Relaxed surfaces of LiInGeO4 (Pnma)

Miller indices refer to the conventional cell with roughly a = 10.7 Å, b = 6.1 Å, c = 5.0 Å. A slab's termination, or an adsorbate's site, needn't be the most stable one. Unless it was free, the lattice is the bulk crystal's, which may come from another functional.

A (010) slab (8 Ge, 8 In, 8 Li and 32 O atoms), relaxed in r2SCAN+rVV10:
56
Lattice="4.9796 0 0 0 10.6973 0 0 0 26.464" pbc="T T F"
Li 2.223 5.122 7.304
O 1.103 3.452 7.394
O 1.61 8.514 7.454
O 0.815 5.949 8.384
O 1.588 0.576 8.548
Ge 0.2 4.335 8.603
O 3.45 4.255 8.582
Ge 2.274 9.668 8.559
O 3.989 9.631 8.73
In 2.362 2.417 8.778
In 0.103 7.86 8.778
O 1.052 3.673 10.054
O 1.412 9.036 10.072
Li 0.095 10.674 10.065
O 3.633 1.793 10.373
Li 2.466 5.197 10.357
O 3.861 7.081 10.366
Ge 2.82 0.892 11.69
O 1.097 1.016 11.655
O 1.421 6.333 11.659
Ge 4.676 6.253 11.718
In 2.474 8.26 11.699
In 0.032 2.904 11.756
O 3.879 4.695 11.752
O 3.608 10.043 11.779
O 3.633 1.764 13.031
O 3.854 7.126 13.041
Li 0.022 10.638 13.166
Li 2.512 5.408 13.298
O 1.143 3.585 13.433
O 1.364 8.92 13.423
O 1.389 0.654 14.712
In 2.522 2.444 14.708
O 1.118 6.003 14.685
Ge 2.187 9.793 14.746
O 3.587 4.333 14.809
Ge 0.331 4.457 14.774
In 4.963 7.786 14.765
O 3.911 9.713 14.805
Li 4.956 0.152 16.107
O 1.143 3.556 16.091
O 1.371 8.965 16.098
O 3.542 1.676 16.41
Li 2.585 5.372 16.399
O 3.901 7.01 16.392
In 4.852 2.932 17.686
O 1.499 6.415 17.734
In 2.593 8.186 17.687
Ge 2.689 1.014 17.861
O 0.96 1.094 17.882
O 4.078 4.773 17.916
Ge 4.763 6.378 17.905
O 3.305 10.097 18.08
O 4.1 7.532 19.01
O 3.593 1.897 19.07
Li 4.712 0.227 19.16

A (101) slab (12 Ge, 12 In, 12 Li and 48 O atoms), relaxed in r2SCAN+rVV10:
84
Lattice="6.062 0 0 0 11.7996 0 0 0 27.8834" pbc="T T F"
Li 3.204 1.703 7.427
O 3.079 5.742 7.614
Li 0.094 7.817 7.611
O 4.505 0.501 7.689
O 5.942 5.934 7.657
O 1.585 0.786 8.176
In 1.456 4.874 8.482
Ge 4.446 6.202 8.58
O 1.467 8.588 8.653
O 4.609 7.96 8.777
In 1.56 10.651 8.832
O 2.822 3.072 8.941
O 0.204 3.207 9.084
Ge 4.569 0.099 9.315
Ge 1.46 2.015 9.437
O 5.859 10.764 9.85
O 3.283 10.758 9.896
O 4.495 5.441 10.177
Ge 1.512 7.7 10.17
In 4.503 3.328 10.326
O 1.502 5.967 10.251
O 4.576 1.244 10.648
In 4.559 9.09 10.553
O 1.513 1.378 11.044
O 0.197 8.097 11.3
O 2.842 8.097 11.274
Li 3.09 0.022 11.709
Li 6.022 0.031 11.712
Li 3.029 5.908 11.671
Li 6.037 5.915 11.676
O 3.194 3.757 12.101
O 5.859 3.76 12.103
O 4.564 10.431 12.296
O 1.525 10.592 12.671
In 1.495 2.681 12.809
In 1.517 8.51 13.039
O 1.504 6.357 13.139
Ge 4.531 4.158 13.227
O 4.528 5.904 13.256
O 0.193 1.039 13.579
O 2.845 1.048 13.566
Ge 4.558 9.778 13.885
Ge 1.527 11.72 13.999
O 3.224 8.659 14.304
O 5.876 8.651 14.317
O 1.497 3.794 14.627
O 4.535 3.341 14.745
Ge 1.499 5.54 14.656
In 4.548 1.188 14.845
In 4.526 7.017 15.075
O 4.556 10.906 15.212
O 1.533 11.067 15.588
O 0.163 5.941 15.782
O 2.828 5.938 15.781
Li 3.006 3.783 16.208
Li 6.06 3.79 16.212
Li 0.059 9.676 16.174
Li 2.991 9.667 16.171
O 3.228 1.601 16.583
O 5.873 1.601 16.61
O 4.544 8.32 16.839
O 1.545 8.454 17.235
In 1.528 0.608 17.33
O 4.533 3.731 17.633
In 1.472 6.37 17.557
Ge 4.543 1.998 17.713
O 1.464 4.257 17.706
O 0.252 10.74 17.987
O 2.828 10.734 18.033
Ge 4.491 7.683 18.446
Ge 1.538 9.599 18.568
O 3.235 6.491 18.799
O 5.853 6.626 18.943
O 1.578 1.738 19.107
In 4.591 10.846 19.051
O 4.498 1.11 19.23
Ge 1.415 3.496 19.303
In 4.487 4.824 19.402
O 4.616 8.912 19.708
O 2.911 3.764 20.227
O 1.474 9.197 20.195
Li 3.125 1.881 20.272
O 0.048 3.956 20.269
Li 0.173 7.995 20.457

A (010) slab (12 Ge, 12 In, 12 Li and 48 O atoms), relaxed in r2SCAN+rVV10 with the first 34 atoms held:
84
Lattice="4.9796 0 0 0 10.6973 0 0 0 32.5261" pbc="T T F"
O 3.637 1.767 13.045
O 3.832 7.116 13.045
Li 0 0 13.232
Li 2.49 5.349 13.232
O 1.148 3.581 13.419
O 1.342 8.93 13.419
O 1.419 0.653 14.748
In 2.541 2.444 14.748
Ge 0.309 4.433 14.748
O 3.565 4.358 14.748
O 1.071 6.002 14.748
In 4.928 7.793 14.748
O 3.904 9.707 14.748
Ge 2.181 9.781 14.748
O 1.148 3.581 16.076
O 1.342 8.93 16.076
Li 0 0 16.263
Li 2.49 5.349 16.263
O 3.637 1.767 16.45
O 3.832 7.116 16.45
Ge 2.799 0.916 17.779
O 1.075 0.991 17.779
In 0.051 2.904 17.779
O 3.909 4.695 17.779
O 1.415 6.339 17.779
Ge 4.671 6.265 17.779
In 2.438 8.253 17.779
O 3.56 10.044 17.779
O 3.637 1.767 19.107
O 3.832 7.116 19.107
Li 0 0 19.294
Li 2.49 5.349 19.294
O 1.148 3.581 19.481
O 1.342 8.93 19.481
Li 2.212 5.124 7.301
O 1.097 3.457 7.392
O 1.598 8.522 7.455
O 0.811 5.955 8.393
O 1.575 0.581 8.557
Ge 0.19 4.339 8.599
O 3.442 4.259 8.574
Ge 2.261 9.673 8.564
O 3.977 9.637 8.733
In 2.353 2.421 8.783
In 0.09 7.867 8.776
O 1.044 3.68 10.051
O 1.397 9.035 10.075
Li 0.081 10.666 10.093
Li 2.447 5.216 10.336
O 3.617 1.804 10.384
O 3.842 7.091 10.367
Ge 2.813 0.898 11.706
O 1.091 1.023 11.67
In 0.022 2.905 11.748
O 3.863 4.696 11.731
O 1.402 6.335 11.674
Ge 4.656 6.257 11.713
In 2.457 8.274 11.708
O 3.6 10.051 11.773
O 1.373 0.653 20.795
In 2.512 2.444 20.778
Ge 0.323 4.45 20.82
O 1.111 5.995 20.753
In 4.947 7.772 20.818
Ge 2.167 9.789 20.813
O 3.581 4.326 20.856
O 3.892 9.711 20.852
O 1.128 3.545 22.142
Li 4.937 0.132 22.19
O 1.352 8.955 22.159
Li 2.571 5.38 22.434
O 3.534 1.669 22.475
O 3.887 7.011 22.451
In 4.842 2.928 23.743
In 2.58 8.179 23.75
O 1.487 6.409 23.793
Ge 2.68 1.01 23.927
O 0.952 1.09 23.952
O 4.065 4.768 23.969
Ge 4.751 6.373 23.962
O 3.301 10.091 24.133
O 3.587 1.891 25.134
O 4.088 7.524 25.071
Li 4.702 0.224 25.225
